Relaxed structures: F-43m GaSb(110) on Pnma MoO3(100)

3 cells of GaSb(110) on 6 of MoO3(100), with [1-1-2] along [001]; the film is strained by +4.5% and +4.3% in the plane and −2.0% along its normal. The learned potential PET-MAD placed the film on the substrate, for up to three pairs of terminations. DFT then relaxed up to 6 Å on each side of the interface, with the rest of the substrate held and the rest of the film rigid, and the same atoms of each slab alone.

The interface (33 Ga, 36 Mo, 108 O and 33 Sb atoms), relaxed in r2SCAN+rVV10:
210
Lattice="0 7.8029 0 -11.0606 0 0 0 0 56" pbc="T T F"
O -10.141 0.112 6.584
O -6.455 0.112 6.584
O -2.768 0.112 6.584
O -10.141 4.014 6.584
O -6.455 4.014 6.584
O -2.768 4.014 6.584
Mo -10.141 0.282 8.241
Mo -6.454 0.282 8.241
Mo -2.768 0.282 8.241
Mo -10.141 4.184 8.241
Mo -6.454 4.184 8.241
Mo -2.768 4.184 8.241
O -10.143 2.015 8.457
O -6.456 2.015 8.457
O -2.769 2.015 8.457
O -10.143 5.917 8.457
O -6.456 5.917 8.457
O -2.769 5.917 8.457
O -8.299 3.886 8.782
O -4.612 3.886 8.782
O -0.925 3.886 8.782
O -8.299 7.787 8.782
O -4.612 7.787 8.782
O -0.925 7.787 8.782
O -10.143 0.001 10.619
O -6.456 0.001 10.619
O -2.77 0.001 10.619
O -10.143 3.903 10.619
O -6.456 3.903 10.619
O -2.77 3.903 10.619
O -8.3 1.88 10.918
O -4.614 1.88 10.918
O -0.927 1.88 10.918
O -8.3 5.781 10.918
O -4.614 5.781 10.918
O -0.927 5.781 10.918
Mo -8.297 3.609 11.146
Mo -4.61 3.609 11.146
Mo -0.923 3.609 11.146
Mo -8.297 7.51 11.146
Mo -4.61 7.51 11.146
Mo -0.923 7.51 11.146
O -8.296 3.767 12.811
O -4.609 3.767 12.811
O -0.922 3.767 12.811
O -8.296 7.669 12.811
O -4.609 7.669 12.811
O -0.922 7.669 12.811
O -10.139 1.817 13.406
O -6.452 1.817 13.406
O -2.765 1.817 13.406
O -10.139 5.718 13.406
O -6.452 5.718 13.406
O -2.765 5.718 13.406
Mo -10.139 1.651 15.072
Mo -6.452 1.651 15.072
Mo -2.765 1.651 15.072
Mo -10.139 5.553 15.072
Mo -6.452 5.553 15.072
Mo -2.765 5.553 15.072
O -10.139 3.819 15.294
O -6.452 3.819 15.294
O -2.765 3.819 15.294
O -10.139 7.721 15.294
O -6.452 7.721 15.294
O -2.765 7.721 15.294
O -8.296 1.95 15.602
O -4.609 1.95 15.602
O -0.922 1.95 15.602
O -8.296 5.852 15.602
O -4.609 5.852 15.602
O -0.922 5.852 15.602
O -10.139 1.951 17.423
O -6.452 1.951 17.423
O -2.765 1.951 17.423
O -10.139 5.853 17.423
O -6.452 5.853 17.423
O -2.765 5.853 17.423
O -8.296 0.082 17.731
O -4.609 0.082 17.731
O -0.922 0.082 17.731
O -8.296 3.984 17.731
O -4.609 3.984 17.731
O -0.922 3.984 17.731
Mo -8.296 2.25 17.953
Mo -4.609 2.25 17.953
Mo -0.922 2.25 17.953
Mo -8.296 6.152 17.953
Mo -4.609 6.152 17.953
Mo -0.922 6.152 17.953
O -8.296 2.085 19.619
O -4.609 2.085 19.619
O -0.922 2.085 19.619
O -8.296 5.986 19.619
O -4.609 5.986 19.619
O -0.922 5.986 19.619
O -10.139 0.134 20.214
O -6.452 0.134 20.214
O -2.765 0.134 20.214
O -10.139 4.035 20.214
O -6.452 4.035 20.214
O -2.765 4.035 20.214
Mo -10.13 0.271 21.876
Mo -6.447 0.278 21.877
Mo -2.781 0.289 21.876
Mo -10.137 4.173 21.874
Mo -6.459 4.188 21.876
Mo -2.759 4.182 21.874
O -10.073 2.03 22.081
O -6.46 2.04 22.099
O -2.827 2.048 22.076
O -10.142 5.937 22.085
O -6.434 5.949 22.095
O -2.781 5.945 22.088
O -0.93 0.104 22.432
O -0.925 3.893 22.393
O -8.269 0.018 22.524
O -8.279 3.975 22.499
O -4.622 3.974 22.536
O -4.627 0.079 22.551
O -2.738 0.057 24.243
O -10.135 3.868 24.176
O -2.748 3.876 24.2
O -0.935 5.787 24.236
O -10.167 7.792 24.196
O -6.466 3.943 24.266
O -6.453 7.799 24.366
O -8.298 1.92 24.605
Mo -8.297 3.722 24.715
Mo -0.905 3.668 24.7
Mo -4.598 3.846 24.692
O -4.556 5.929 24.674
Mo -0.924 7.479 24.654
Mo -8.301 7.654 24.722
O -0.899 1.884 24.844
O -4.609 2.028 24.75
O -8.336 5.832 24.791
Mo -4.597 7.735 24.793
O -0.895 4.13 26.332
O -0.91 7.172 26.388
O -8.437 0.073 26.541
O -8.35 3.69 26.506
O -4.644 4.135 26.485
O -4.52 0.103 26.583
Sb -1.531 1.849 27.95
Ga -4.076 1.138 28.138
Ga -7.947 4.253 28.215
Sb -8.99 6.779 28.165
Sb -5.292 3.673 28.32
Ga -0.625 7.214 28.287
Sb -1.581 5.467 30.104
Sb -5.311 0.06 30.201
Ga -8.003 0.333 30.204
Sb -9.072 2.833 30.171
Ga -0.776 2.886 30.203
Ga -4.285 5.367 30.168
Sb -9.008 6.719 32.248
Ga -4.347 1.494 32.26
Sb -1.628 1.524 32.3
Ga -8.057 4.144 32.261
Sb -5.313 4.05 32.259
Ga -0.694 6.765 32.259
Ga -8.048 0.234 34.378
Sb -5.31 0.199 34.378
Sb -8.997 2.8 34.378
Ga -0.675 2.835 34.378
Ga -4.362 5.436 34.378
Sb -1.623 5.401 34.378
Ga -4.362 1.535 36.495
Sb -1.623 1.499 36.495
Ga -8.048 4.136 36.495
Sb -5.31 4.1 36.495
Sb -8.997 6.701 36.495
Ga -0.675 6.737 36.495
Ga -8.048 0.234 38.612
Sb -5.31 0.199 38.612
Sb -8.997 2.8 38.612
Ga -0.675 2.835 38.612
Ga -4.362 5.436 38.612
Sb -1.623 5.401 38.612
Ga -4.362 1.535 40.728
Sb -1.623 1.499 40.729
Ga -8.048 4.136 40.728
Sb -5.31 4.1 40.729
Sb -8.997 6.701 40.729
Ga -0.675 6.737 40.728
Ga -8.048 0.234 42.845
Sb -5.31 0.199 42.846
Sb -8.997 2.8 42.846
Ga -0.675 2.835 42.845
Ga -4.362 5.436 42.845
Sb -1.623 5.401 42.846
Ga -4.354 1.539 44.965
Sb -1.61 1.514 44.97
Ga -8.041 4.141 44.965
Sb -5.297 4.115 44.97
Sb -8.984 6.715 44.97
Ga -0.667 6.741 44.965
Ga -8.058 0.218 47.145
Sb -5.327 0.171 47.072
Sb -9.013 2.772 47.072
Ga -0.684 2.819 47.145
Ga -4.371 5.42 47.145
Sb -1.64 5.373 47.072
Ga -4.104 1.9 48.648
Ga -7.791 4.501 48.648
Ga -0.417 7.102 48.648
Sb -1.531 1.632 49.385
Sb -5.218 4.233 49.385
Sb -8.905 6.834 49.385

The strained slab of F-43m GaSb(110) alone (33 Ga and 33 Sb atoms), relaxed in r2SCAN+rVV10:
66
Lattice="0 7.8029 0 -11.0606 0 0 0 0 34.56" pbc="T T F"
Sb -1.526 1.622 6.534
Sb -5.213 4.222 6.535
Sb -8.901 6.822 6.536
Ga -4.092 1.899 7.269
Ga -7.779 4.499 7.268
Ga -0.407 7.101 7.267
Ga -8.047 0.213 8.772
Sb -5.321 0.163 8.828
Sb -9.008 2.764 8.828
Ga -0.674 2.814 8.771
Ga -4.361 5.415 8.772
Sb -1.634 5.365 8.828
Ga -4.344 1.544 10.933
Sb -1.601 1.519 10.923
Ga -8.03 4.144 10.933
Sb -5.287 4.12 10.923
Sb -8.975 6.72 10.923
Ga -0.657 6.745 10.932
Ga -8.034 0.241 13.047
Sb -5.295 0.206 13.047
Sb -8.982 2.807 13.047
Ga -0.66 2.842 13.047
Ga -4.347 5.443 13.047
Sb -1.608 5.408 13.047
Ga -4.347 1.541 15.164
Sb -1.608 1.506 15.164
Ga -8.034 4.143 15.164
Sb -5.295 4.107 15.164
Sb -8.982 6.708 15.164
Ga -0.66 6.743 15.164
Ga -8.034 0.241 17.28
Sb -5.295 0.206 17.281
Sb -8.982 2.807 17.281
Ga -0.66 2.842 17.28
Ga -4.347 5.443 17.28
Sb -1.608 5.408 17.281
Ga -4.347 1.541 19.397
Sb -1.608 1.506 19.398
Ga -8.034 4.143 19.397
Sb -5.295 4.107 19.398
Sb -8.982 6.708 19.398
Ga -0.66 6.743 19.397
Ga -8.034 0.241 21.514
Sb -5.295 0.206 21.514
Sb -8.982 2.807 21.514
Ga -0.66 2.842 21.514
Ga -4.347 5.443 21.514
Sb -1.608 5.408 21.514
Ga -4.339 1.546 23.634
Sb -1.595 1.52 23.639
Ga -8.026 4.147 23.634
Sb -5.282 4.121 23.639
Sb -8.969 6.722 23.639
Ga -0.652 6.748 23.634
Sb -5.312 0.178 25.741
Sb -8.999 2.779 25.741
Sb -1.625 5.38 25.741
Ga -8.043 0.225 25.814
Ga -0.67 2.826 25.814
Ga -4.356 5.427 25.814
Ga -4.089 1.907 27.317
Ga -7.776 4.508 27.317
Ga -0.402 7.109 27.317
Sb -1.517 1.639 28.053
Sb -5.204 4.24 28.053
Sb -8.89 6.841 28.053
